Relaxed structures: RhIn5

One point defect at a time was put into RhIn5: In vacancy (9-fold site); Rh interstitial. The perfect cell has 24 atoms. Its lattice was held, and the atoms relaxed.

RhIn5 (I4/mcm), relaxed in r2SCAN:
{"group": "I4/mcm", "cell": {"a": 7.085, "c": 10.769}, "sites": [["In", "4c", 0, 0, 0], ["In", "16l", 0.1532, 0.3468, 0.1438], ["Rh", "4a", 0, 0, 0.25]]}

RhIn5 (I4/mcm), relaxed in PBEsol:
{"group": "I4/mcm", "cell": {"a": 6.99, "c": 10.798}, "sites": [["In", "4c", 0, 0, 0], ["In", "16l", 0.1531, 0.3469, 0.143], ["Rh", "4a", 0, 0, 0.25]]}

RhIn5 (I4/mcm), relaxed in r2SCAN+SOC:
{"group": "I4/mcm", "cell": {"a": 7.084, "c": 10.76}, "sites": [["In", "4c", 0, 0, 0], ["In", "16l", 0.1532, 0.3468, 0.1438], ["Rh", "4a", 0, 0, 0.25]]}

A neutral In vacancy (9-fold site) in RhIn5 (I4/mcm), 24-atom cell, relaxed in r2SCAN:
23
Lattice="0 7.0852 0 7.0852 0 0 0 0 -10.7694" pbc="T T T"
In 3.364 3.643 -10.698
In 0.101 6.907 -10.698
In 5.915 2.373 -9.281
In 2.505 1.093 -9.132
In 4.636 6.048 -9.132
Rh 7.016 0.129 -8.027
Rh 3.671 3.473 -8.027
In 1.803 5.345 -8.023
In 1.097 2.509 -6.924
In 6.052 4.639 -6.924
In 4.769 1.226 -6.773
In 3.503 3.78 -5.356
In 0.237 7.045 -5.356
In 4.689 1.146 -3.818
In 1.146 2.478 -3.815
In 6.021 4.688 -3.815
In 2.553 6.096 -3.728
Rh 7.069 0.077 -2.642
Rh 3.619 3.526 -2.642
In 1.049 4.592 -1.557
In 2.456 1.125 -1.47
In 5.999 2.456 -1.466
In 4.668 5.999 -1.47

A neutral In vacancy (9-fold site) in RhIn5 (I4/mcm), 24-atom cell, relaxed in PBEsol:
23
Lattice="0 6.9896 0 6.9896 0 0 0 0 -10.7978" pbc="T T T"
In 3.305 3.619 -10.72
In 0.125 6.8 -10.72
In 5.842 2.347 -9.319
In 2.474 1.09 -9.166
In 4.585 5.969 -9.166
Rh 6.915 0.133 -8.048
Rh 3.628 3.421 -8.048
In 1.776 5.271 -8.049
In 1.08 2.463 -6.93
In 5.958 4.575 -6.93
In 4.703 1.208 -6.777
In 3.429 3.744 -5.376
In 0.249 6.923 -5.376
In 4.643 1.148 -3.847
In 1.119 2.436 -3.83
In 5.931 4.614 -3.83
In 2.525 6.019 -3.733
Rh 6.98 0.068 -2.649
Rh 3.563 3.485 -2.649
In 1.029 4.523 -1.565
In 2.434 1.117 -1.468
In 5.9 2.405 -1.451
In 4.612 5.928 -1.468

A neutral In vacancy (9-fold site) in RhIn5 (I4/mcm), 24-atom cell, relaxed in r2SCAN+SOC:
23
Lattice="0 7.0841 0 7.0841 0 0 0 0 -10.7601" pbc="T T T"
In 3.364 3.641 -10.689
In 0.099 6.906 -10.689
In 5.917 2.375 -9.273
In 2.505 1.092 -9.122
In 4.634 6.048 -9.122
Rh 7.015 0.129 -8.02
Rh 3.671 3.473 -8.02
In 1.8 5.342 -8.021
In 1.097 2.509 -6.917
In 6.051 4.639 -6.917
In 4.772 1.23 -6.768
In 3.502 3.78 -5.351
In 0.238 7.044 -5.351
In 4.686 1.144 -3.815
In 1.145 2.477 -3.811
In 6.019 4.687 -3.811
In 2.552 6.094 -3.723
Rh 7.067 0.076 -2.64
Rh 3.618 3.525 -2.64
In 1.049 4.591 -1.555
In 2.456 1.124 -1.469
In 5.999 2.456 -1.466
In 4.666 5.998 -1.469

A neutral Rh interstitial in RhIn5 (I4/mcm), 24-atom cell, relaxed in r2SCAN:
{"group": "Amm2", "cell": {"a": 10.769, "b": 10.02, "c": 10.02}, "sites": [["In", "4c", 0.1405, 0, 0.6559], ["In", "4c", 0.1425, 0, 0.3489], ["In", "4c", 0.3498, 0, 0.1467], ["In", "4c", 0.3571, 0, 0.8517], ["In", "4d", 0, 0.2455, 0.2434], ["In", "4e", 0.5, 0.2474, 0.7511], ["In", "8f", 0.139, 0.149, 0.9954], ["In", "8f", 0.3462, 0.1621, 0.5044], ["Rh", "2b", 0.5, 0, 0.37], ["Rh", "8f", 0.2487, 0.2451, 0.749]]}

A neutral Rh interstitial in RhIn5 (I4/mcm), 24-atom cell, relaxed in PBEsol:
{"group": "Amm2", "cell": {"a": 10.798, "b": 9.885, "c": 9.885}, "sites": [["In", "4c", 0.1403, 0, 0.6557], ["In", "4c", 0.1425, 0, 0.3486], ["In", "4c", 0.3507, 0, 0.1457], ["In", "4c", 0.3576, 0, 0.8507], ["In", "4d", 0, 0.2456, 0.2443], ["In", "4e", 0.5, 0.2466, 0.7507], ["In", "8f", 0.1384, 0.1495, 0.996], ["In", "8f", 0.3473, 0.1632, 0.5045], ["Rh", "2b", 0.5, 0, 0.3692], ["Rh", "8f", 0.2485, 0.2459, 0.7494]]}

A neutral Rh interstitial in RhIn5 (I4/mcm), 24-atom cell, relaxed in r2SCAN+SOC:
{"group": "Amm2", "cell": {"a": 10.76, "b": 10.018, "c": 10.018}, "sites": [["In", "4c", 0.1404, 0, 0.6559], ["In", "4c", 0.1424, 0, 0.3489], ["In", "4c", 0.3497, 0, 0.1467], ["In", "4c", 0.3571, 0, 0.8517], ["In", "4d", 0, 0.2455, 0.2434], ["In", "4e", 0.5, 0.2474, 0.7511], ["In", "8f", 0.1389, 0.149, 0.9954], ["In", "8f", 0.3462, 0.1621, 0.5044], ["Rh", "2b", 0.5, 0, 0.3699], ["Rh", "8f", 0.2487, 0.2451, 0.749]]}
